Relaxed crystal structures

CdGa4Sb4S (R3m), relaxed in r2SCAN+rVV10:
{"group": "R3m", "cell": {"a": 4.289, "c": 52.38}, "sites": [["Cd", "3a", 0, 0, 0], ["Ga", "3a", 0, 0, 0.1961], ["Ga", "3a", 0, 0, 0.3946], ["Ga", "3a", 0, 0, 0.5969], ["Ga", "3a", 0, 0, 0.7952], ["Sb", "3a", 0, 0, 0.1455], ["Sb", "3a", 0, 0, 0.5463], ["Sb", "3a", 0, 0, 0.7446], ["Sb", "3a", 0, 0, 0.9471], ["S", "3a", 0, 0, 0.3504]]}

CdGa4Sb4S (Cm), relaxed in r2SCAN+rVV10:
{"group": "Cm", "cell": {"a": 14.14, "b": 4.292, "c": 10.463, "beta": 119.14}, "sites": [["Cd", "2a", 0.02, 0, 0.03], ["Ga", "2a", 0.2083, 0, 0.8018], ["Ga", "2a", 0.4152, 0, 0.6067], ["Ga", "2a", 0.6114, 0, 0.3998], ["Ga", "2a", 0.7991, 0, 0.2052], ["Sb", "2a", 0.0109, 0, 0.7583], ["Sb", "2a", 0.2117, 0, 0.5505], ["Sb", "2a", 0.407, 0, 0.3492], ["Sb", "2a", 0.8032, 0, 0.9578], ["S", "2a", 0.6226, 0, 0.1807]]}

Mg2GaSbN4 (Pmn21), relaxed in r2SCAN+rVV10:
{"group": "Pmn2_1", "cell": {"a": 6.536, "b": 5.861, "c": 5.327}, "sites": [["Mg", "4b", 0.2497, 0.1655, 0], ["Ga", "2a", 0, 0.3374, 0.495], ["Sb", "2a", 0, 0.6578, 0.9945], ["N", "2a", 0, 0.3432, 0.1296], ["N", "2a", 0, 0.65, 0.6206], ["N", "4b", 0.2481, 0.1755, 0.6065]]}

Mg2GaSbN4 (Pc), relaxed in r2SCAN+rVV10:
{"group": "Pn", "cell": {"a": 6.732, "b": 5.712, "c": 5.325, "beta": 89.98}, "sites": [["Mg", "2a", 0.25, 0.1629, 0], ["Mg", "2a", 0.0018, 0.3304, 0.4996], ["Ga", "2a", 0.7516, 0.1715, -0.0049], ["Sb", "2a", -0.0001, 0.6711, -0.0054], ["N", "2a", 0.9899, 0.3385, 0.1059], ["N", "2a", 0.0118, 0.6795, 0.62], ["N", "2a", 0.2594, 0.1537, 0.6064], ["N", "2a", 0.7424, 0.1784, 0.6293]]}

Ga2Al2SnSb2Se (Fmm2), relaxed in r2SCAN+rVV10:
{"group": "Fmm2", "cell": {"a": 8.571, "b": 8.547, "c": 12.125}, "sites": [["Ga", "8d", 0.2542, 0, 0.378], ["Al", "8c", 0, 0.2389, 0.6219], ["Sn", "4a", 0, 0, 0.0059], ["Se", "4a", 0, 0, 0.5002], ["Sb", "8b", 0.25, 0.25, 0.2507]]}
